Computed properties of Ti2Nb5 (R-3m)

This crystal was built from Ti2Mo5 (R-3m; itself a constructed crystal) by replacing Mo by Nb.

The geometry is from r2SCAN (VASP, 450 eV cutoff) under symmetry constraints. Single-point runs followed with RPA@r2SCAN (VASP). Values from PBEsol (GPAW) and the machine-learned potential MACE-MPA-0 follow a separate relaxation.

Computing times, on virtual CPUs of a shared Intel Xeon server
Method | k-points | One run
r2SCAN (VASP) | 10×10×10 | not given
r2SCAN (GPAW) | 10×10×10 | 12 min on 8 CPUs
PBEsol (GPAW) | 10×10×10 | 2.6 min on 8 CPUs
MS0 (VASP) | 10×10×10 | not given
RPA@r2SCAN (VASP) | n/a | not given
MACE-MPA-0 | n/a | under 1 s on 1 CPU
One run is the wall time to compute the 7-atom cell from scratch, at fixed geometry with those k-points, plus any analysis of its bands, orbitals and charges, which differs between methods. The RPA's time for a cell covers about twenty starts of its program, on the primitive cell and several k-meshes, which count as one run.

The RPA's numerical error is about 5 meV per atom in a crystal with a clear gap and 15 in one without, or at times three times that, so it doesn't resolve smaller differences. The density of states is a broadened average over interpolated bands, and can be 20% or more from the value at the Fermi level itself.

Property | Method and value
Formation energy (eV/atom) | r2SCAN gives 0.034, PBEsol gives 0.028, RPA@r2SCAN gives 0.040, MACE-MPA-0 gives 0.013
Volume per atom (Å³) | r2SCAN gives 17.71, PBEsol gives 17.16, MACE-MPA-0 gives 17.98
Bulk modulus (GPa) | MACE-MPA-0 gives 135
Density of states at E_F (states/eV per atom) | r2SCAN gives 1.61, PBEsol gives 1.71

It has no band gap in r2SCAN, and the states at the Fermi level are mainly Nb d and Ti d.

At 0 K, MACE-MPA-0 finds no imaginary vibration in a supercell of 56 atoms. In r2SCAN it is unstable against its elements.

Trigonal, R-3m (No. 166, hexagonal axes), with a = 4.650 Å, c = 19.865 Å
Ti 6c (0, 0, 0.4296)
Nb 3a (0, 0, 0), 6c (0, 0, 0.1470), 6c (0, 0, 0.2879)